Relaxed surfaces of ZrSc4N4 (C2/m)

Miller indices refer to the conventional cell with roughly a = 10.6 Å, b = 3.2 Å, c = 7.8 Å, beta = 119.5°. A slab's termination, or an adsorbate's site, needn't be the most stable one. Unless it was free, the lattice is the bulk crystal's, which may come from another functional.

A (001) slab (8 N, 8 Sc and 2 Zr atoms), relaxed in r2SCAN:
18
Lattice="3.2107 0 0 -1.6054 5.3285 0 0 0 27.1741" pbc="T T F"
Sc 0 4.996 7.56
N -0.001 0.912 8.151
Sc 1.605 2.401 8.818
N -0.001 3.881 9.446
Zr -0.001 0.001 10.198
N 1.605 1.48 10.852
Sc -0.001 2.92 11.463
N 1.605 4.363 12.25
Sc 1.605 0.383 12.857
Sc 1.606 3.538 14.317
N 0 4.887 14.924
Sc 0.001 1.002 15.711
N 1.606 2.441 16.322
Zr 0.001 3.92 16.976
N 0.001 0.04 17.728
Sc 1.606 1.521 18.356
N 0.001 3.009 19.023
Sc 1.606 4.254 19.615

A (101) slab (20 N, 20 Sc and 5 Zr atoms), relaxed in r2SCAN:
45
Lattice="3.2107 0 0 0 16.0959 0 0 0 24.1393" pbc="T T F"
N 1.605 1.635 7.529
Sc 0 0.226 7.566
Sc 0 3.306 7.636
N 1.605 4.858 7.588
N 1.605 8.065 7.563
Sc 0 9.581 7.556
N 1.605 11.238 7.599
Sc 0 12.655 7.606
Zr 0 6.458 7.685
N 0 0.001 9.736
Zr 1.605 1.631 9.82
N 0 3.249 9.81
Sc 1.605 4.813 9.81
N 0 6.466 9.809
N 0 12.847 9.751
Sc 1.605 14.508 9.822
Sc 1.605 7.969 9.867
Sc 1.605 11.372 9.85
N 1.605 14.503 12.04
Sc 0 16.073 11.963
N 1.605 1.606 12.075
Sc 0 3.084 12.07
Sc 0 6.594 12.069
N 1.605 8.072 12.064
N 1.605 11.271 12.1
Zr 0 12.887 12.07
Sc 0 9.7 12.176
Sc 1.605 1.709 14.272
N 0 3.212 14.33
Sc 1.605 4.865 14.329
N 0 6.429 14.329
Zr 1.605 8.047 14.32
Sc 1.605 11.266 14.318
Sc 1.605 14.402 14.289
N 0 9.677 14.403
N 0 12.927 14.388
Zr 0 3.22 16.454
Sc 0 6.372 16.503
Sc 0 13.119 16.533
N 1.605 14.536 16.541
Sc 0 0.097 16.583
N 1.605 1.613 16.576
N 1.605 4.82 16.551
N 1.605 8.043 16.61
Sc 0 9.452 16.573

A (31-2) slab (20 N, 20 Sc and 5 Zr atoms), relaxed in r2SCAN:
45
Lattice="7.1483 0 0 -0.0328 7.1824 0 0 0 24.2815" pbc="T T F"
Sc 2.788 5.857 7.505
N 2.141 0.705 7.61
N 6.425 2.154 7.602
N 0.705 5.041 7.609
N 4.951 6.449 7.612
Sc 4.332 1.321 7.678
Sc 1.313 2.872 7.66
Sc 5.772 4.353 7.688
Zr 7.113 7.178 7.722
Sc 2.14 0.807 9.795
N 4.257 1.42 9.849
N 1.44 2.89 9.839
N 5.699 4.317 9.844
N -0.022 7.169 9.837
Zr 6.417 2.156 9.893
Sc 3.591 3.491 9.945
Sc 0.656 5.014 9.883
Sc 5.004 6.458 9.906
Sc 1.401 2.946 12.039
N 3.537 3.57 12.135
Zr 5.706 4.299 12.141
N 0.727 5.029 12.146
N 4.972 6.461 12.126
Sc 7.066 7.168 12.124
Sc 4.347 1.43 12.157
N 6.44 2.137 12.156
Sc 2.863 5.652 12.242
Sc 0.673 5.108 14.337
N 4.286 1.43 14.444
Sc 6.408 2.141 14.376
Sc 3.608 3.584 14.398
N 5.714 4.282 14.438
N 2.824 5.709 14.443
Zr 4.996 6.443 14.388
N 0.007 7.178 14.432
Sc 2.157 0.61 14.486
Sc 7.114 0.095 16.604
Zr 4.299 1.42 16.56
Sc 5.641 4.245 16.593
Sc 2.951 5.726 16.622
N 2.155 0.711 16.672
N 6.461 2.15 16.669
N 3.559 3.557 16.673
N 4.987 6.444 16.679
Sc 1.476 2.742 16.777

A (201) slab (16 N, 16 Sc and 4 Zr atoms), relaxed in r2SCAN:
36
Lattice="3.2107 0 0 1.6054 11.4937 0 0 0 26.9585" pbc="T T F"
Sc 1.605 8.964 7.565
N 3.211 7.596 7.844
Sc 1.605 5.974 8.138
N 3.211 4.503 8.442
Zr 1.605 2.964 8.863
N 3.211 1.4 9.098
Sc 3.211 11.367 9.33
N 1.605 9.639 9.592
Sc 3.211 8.217 10.002
Sc 3.211 4.857 10.717
N 1.605 3.375 10.956
Sc 3.211 1.742 11.255
N 1.605 0.21 11.548
Zr 1.605 10.129 11.859
N 3.211 8.529 12.204
Sc 1.605 7.002 12.608
N 3.211 5.393 12.849
Sc 1.605 3.955 13.158
Sc 1.605 0.508 13.801
N 1.605 10.564 14.109
Sc 3.211 8.954 14.35
N 1.605 7.428 14.754
Zr 3.211 5.827 15.099
N 1.605 4.252 15.41
Sc 3.211 2.721 15.703
N 1.605 1.087 16.002
Sc 1.605 11.099 16.242
Sc 1.605 7.74 16.956
N 3.211 6.318 17.367
Sc 1.605 4.59 17.628
N 3.211 3.062 17.861
Zr 1.605 1.499 18.096
N 1.605 11.454 18.517
Sc 3.211 9.983 18.821
N 1.605 8.36 19.115
Sc 3.211 6.992 19.393
